Relaxed point defects in BeSiCsRbTe4 (C2)

Each is one defect in a periodic cell, named by the atoms that it adds and removes. Nearby atoms may have rearranged, and its site needn't be the most stable one. Unless it was free, the lattice is the bulk crystal's, which may come from another functional.

Li in place of one Be atom (Be5Cs6LiRb6Si6Te24, charge -1), relaxed in r2SCAN+rVV10:
48
Lattice="0 12.87 0 1.2218 6.435 -11.6287 -11.718 6.435 0.2054" pbc="T T T"
Be -2.708 12.874 -11.558
Cs -2.634 17.632 -11.554
Li 1.209 19.27 -11.625
Te -4.531 14.338 -10.659
Te -0.794 7.952 -10.551
Te -8.432 20.727 -10.604
Te -2.18 11.493 -9.56
Te -6.061 17.879 -9.517
Te -9.942 11.326 -9.225
Si -0.038 6.447 -8.713
Rb -0.071 14.586 -8.659
Rb -3.987 8.148 -8.606
Si -3.973 12.968 -8.632
Rb -7.979 14.525 -8.649
Si -7.872 19.342 -8.591
Te -1.891 17.883 -7.759
Te -5.767 11.475 -7.704
Te -9.658 17.85 -7.66
Te 0.498 7.827 -6.651
Te -3.412 14.325 -6.6
Te -7.331 20.734 -6.576
Cs -1.356 11.129 -5.892
Be -1.344 6.404 -5.776
Be -5.232 12.871 -5.708
Cs -5.246 17.601 -5.719
Be -9.149 19.264 -5.653
Cs -9.14 11.133 -5.555
Te -3.171 7.864 -4.858
Te -7.063 14.321 -4.834
Te -10.986 20.688 -4.776
Te -0.82 5.002 -3.765
Te -4.702 11.486 -3.703
Te -8.583 17.885 -3.67
Si -2.626 6.476 -2.842
Rb -6.516 8.148 -2.819
Si -6.51 12.97 -2.795
Rb -2.513 14.53 -2.773
Rb -10.409 14.58 -2.782
Si -10.447 19.305 -2.715
Te -0.536 11.307 -2.188
Te -4.431 5.003 -1.915
Te -8.303 11.488 -1.864
Te -9.743 7.968 -0.873
Te -2.085 7.868 -0.83
Te -5.976 14.348 -0.766
Cs -7.881 4.755 0.135
Be -7.794 12.88 0.13
Cs -11.715 11.108 0.199

Li in place of one Be atom (Be5Cs6LiRb6Si6Te24, charge +1), loosely relaxed in r2SCAN+rVV10:
48
Lattice="0 12.87 0 1.2218 6.435 -11.6287 -11.718 6.435 0.2054" pbc="T T T"
Cs -6.456 11.087 -11.358
Be -6.503 19.316 -11.359
Te 0.01 7.702 -10.955
Te -4.628 14.327 -10.752
Te -8.342 20.751 -10.504
Te -2.257 11.475 -9.752
Te -6.048 17.922 -9.363
Te -9.636 11.096 -8.975
Si 0.339 6.326 -8.701
Si -4.008 12.973 -8.715
Rb -4.202 8.245 -8.596
Rb -0.144 14.598 -8.64
Rb -7.761 14.613 -8.429
Si -7.867 19.393 -8.436
Te -1.86 18.18 -8.112
Te -5.72 11.503 -7.637
Te -9.622 17.904 -7.446
Te 0.605 7.886 -6.756
Te -3.49 14.457 -6.753
Te -7.387 20.83 -6.429
Cs -1.473 11.175 -6.11
Be -1.322 6.512 -5.959
Be -5.245 12.99 -5.711
Cs -5.288 17.664 -5.719
Be -9.181 19.4 -5.462
Cs -9.052 11.18 -5.323
Te -3.133 7.931 -5.024
Te -7.025 14.429 -4.669
Te -11.126 20.748 -4.667
Te -0.86 5.05 -3.958
Te -4.735 11.523 -3.776
Te -8.6 18.213 -3.297
Si -2.64 6.525 -3.004
Rb -2.736 14.635 -2.997
Rb -6.277 8.27 -2.833
Rb -10.335 14.59 -2.785
Si -6.479 12.958 -2.708
Si -10.826 19.208 -2.725
Te -0.828 11.081 -2.448
Te -4.455 5.051 -2.072
Te -8.218 11.438 -1.684
Te -2.17 7.894 -0.945
Te -5.881 14.32 -0.673
Te -10.462 7.692 -0.467
Be -4.008 6.461 -0.079
Cs -4.032 11.095 -0.062
Cs -11.715 11.317 0.195
Li -11.69 18.05 0.201

Li in place of one Be atom (Be5Cs6LiRb6Si6Te24, atomic moments summing to 0.6 μB), relaxed in r2SCAN+rVV10:
48
Lattice="0 12.87 0 1.2218 6.435 -11.6287 -11.718 6.435 0.2054" pbc="T T T"
Cs -6.57 11.19 -11.446
Be -6.531 19.329 -11.418
Li -10.491 25.034 -11.417
Te -0.32 7.854 -10.693
Te -4.59 14.341 -10.696
Te -8.385 20.758 -10.562
Te -2.217 11.482 -9.679
Te -6.049 17.907 -9.436
Te -9.787 11.191 -9.054
Si 0.149 6.387 -8.67
Si -3.996 12.958 -8.675
Rb -0.123 14.574 -8.656
Rb -3.997 8.186 -8.633
Rb -7.938 14.545 -8.569
Si -7.859 19.384 -8.525
Te -1.884 17.998 -7.888
Te -5.749 11.47 -7.683
Te -9.637 17.888 -7.58
Te 0.548 7.845 -6.652
Te -3.453 14.372 -6.674
Te -7.338 20.786 -6.512
Cs -1.414 11.156 -6.042
Be -1.342 6.448 -5.835
Be -5.24 12.906 -5.711
Cs -5.265 17.635 -5.724
Be -9.155 19.34 -5.586
Cs -9.083 11.152 -5.414
Te -3.168 7.899 -4.941
Te -7.041 14.355 -4.752
Te -11.054 20.719 -4.765
Te -0.848 5.021 -3.832
Te -4.715 11.487 -3.728
Te -8.586 18.031 -3.527
Si -2.644 6.511 -2.918
Rb -6.444 8.203 -2.811
Rb -10.359 14.571 -2.776
Rb -2.576 14.559 -2.844
Si -10.642 19.261 -2.753
Si -6.493 12.951 -2.746
Te -0.694 11.178 -2.361
Te -4.453 5.036 -1.995
Te -8.266 11.462 -1.752
Te -2.141 7.899 -0.889
Te -10.169 7.849 -0.726
Te -5.926 14.345 -0.727
Be -3.98 6.465 -0.015
Cs -3.918 11.195 0.031
Cs -11.715 11.303 0.201
